Relaxed point defects in FePt2Co3 (P2/c)

Each is one defect in a periodic cell, named by the atoms that it adds and removes. Nearby atoms may have rearranged, and its site needn't be the most stable one. Unless it was free, the lattice is the bulk crystal's, which may come from another functional.

One Fe vacancy (Co48Fe15Pt32, net moment 151.5 μB), relaxed in r2SCAN:
95
Lattice="0.8197 -9.106 -6.7082 9.157 0 6.7152 -18.3139 -18.2119 -13.4305" pbc="T T T"
Co -15.17 -25.778 -18.424
Pt -14.458 -23.524 -17.323
Co -13.85 -25.778 -16.232
Co -10.606 -24.323 -15.083
Fe -13.121 -23.683 -15.104
Pt -14.866 -22.02 -13.982
Pt -9.869 -21.977 -13.974
Co -12.434 -21.215 -14.011
Co -9.238 -24.358 -12.898
Co -14.296 -19.759 -12.866
Pt -11.805 -18.987 -12.887
Co -9.245 -19.756 -12.842
Fe -8.542 -21.909 -11.746
Co -11.039 -21.216 -11.739
Fe -13.545 -17.339 -11.729
Fe -8.542 -17.303 -11.746
Co -11.037 -16.66 -11.747
Co -7.839 -19.756 -10.65
Pt -10.289 -18.961 -10.627
Pt -5.28 -18.987 -10.606
Co -12.826 -15.212 -10.634
Co -7.809 -15.214 -10.644
Pt -10.272 -14.425 -10.615
Pt -7.215 -21.977 -9.519
Co -4.65 -21.215 -9.482
Pt -12.192 -17.445 -9.492
Pt -7.203 -17.443 -9.527
Co -9.656 -16.664 -9.484
Co -4.678 -16.65 -9.505
Pt -12.195 -12.914 -9.517
Pt -7.213 -12.913 -9.512
Fe -8.925 -19.126 -8.451
Fe -3.964 -19.092 -8.389
Co -6.438 -15.212 -8.391
Co -1.489 -15.212 -8.386
Fe -3.964 -14.564 -8.389
Fe -8.969 -14.526 -8.363
Co -6.492 -19.749 -8.35
Pt -5.692 -17.452 -7.272
Pt -0.725 -17.443 -7.251
Co -8.261 -16.641 -7.315
Co -3.249 -16.65 -7.272
Pt -5.684 -12.917 -7.251
Pt -0.714 -12.913 -7.266
Co -8.221 -12.116 -7.27
Co -3.246 -12.102 -7.305
Pt -7.616 -14.44 -6.15
Pt -7.615 -9.855 -6.158
Pt -2.621 -9.882 -6.158
Co -5.097 -15.247 -6.104
Co -0.119 -15.214 -6.134
Pt -2.661 -14.398 -6.15
Co -5.09 -10.658 -6.148
Co -0.087 -10.682 -6.09
Fe -4.359 -8.233 -5.055
Co -1.915 -7.566 -5.069
Fe 0.615 -12.792 -5.031
Fe -4.398 -12.745 -4.99
Co -6.865 -12.11 -5.046
Co -1.867 -12.099 -5.028
Co 3.097 -12.099 -5.035
Co -6.867 -7.554 -5.038
Co 1.316 -10.682 -3.972
Co -3.65 -6.141 -3.965
Pt 3.891 -14.398 -3.913
Co -3.608 -10.653 -3.919
Pt 3.85 -9.882 -3.904
Pt -1.064 -9.792 -3.917
Co 1.31 -6.146 -3.879
Pt -1.131 -5.334 -3.919
Pt 1.887 -8.387 -2.856
Co -0.505 -12.088 -2.79
Co 4.475 -12.102 -2.758
Pt -3.055 -8.346 -2.797
Co -0.486 -7.535 -2.754
Co 2.71 -10.675 -1.67
Co 7.676 -10.675 -1.677
Co -2.255 -10.643 -1.719
Fe 5.193 -10.001 -1.674
Co 2.679 -6.111 -1.695
Fe 0.222 -5.42 -1.707
Fe 0.178 -10.02 -1.618
Pt 3.445 -8.339 -0.577
Co 0.909 -7.558 -0.585
Co 0.915 -2.983 -0.564
Pt 8.499 -8.387 -0.491
Co 5.922 -7.566 -0.545
Pt 1.525 -5.319 0.546
Pt 6.531 -5.312 0.545
Co 4.079 -6.106 0.565
Pt 1.474 -0.686 0.563
Fe 4.807 -3.639 1.636
Co 5.5 -1.552 2.794
Pt 6.094 -3.811 3.897
Co 8.63 -3.01 3.916
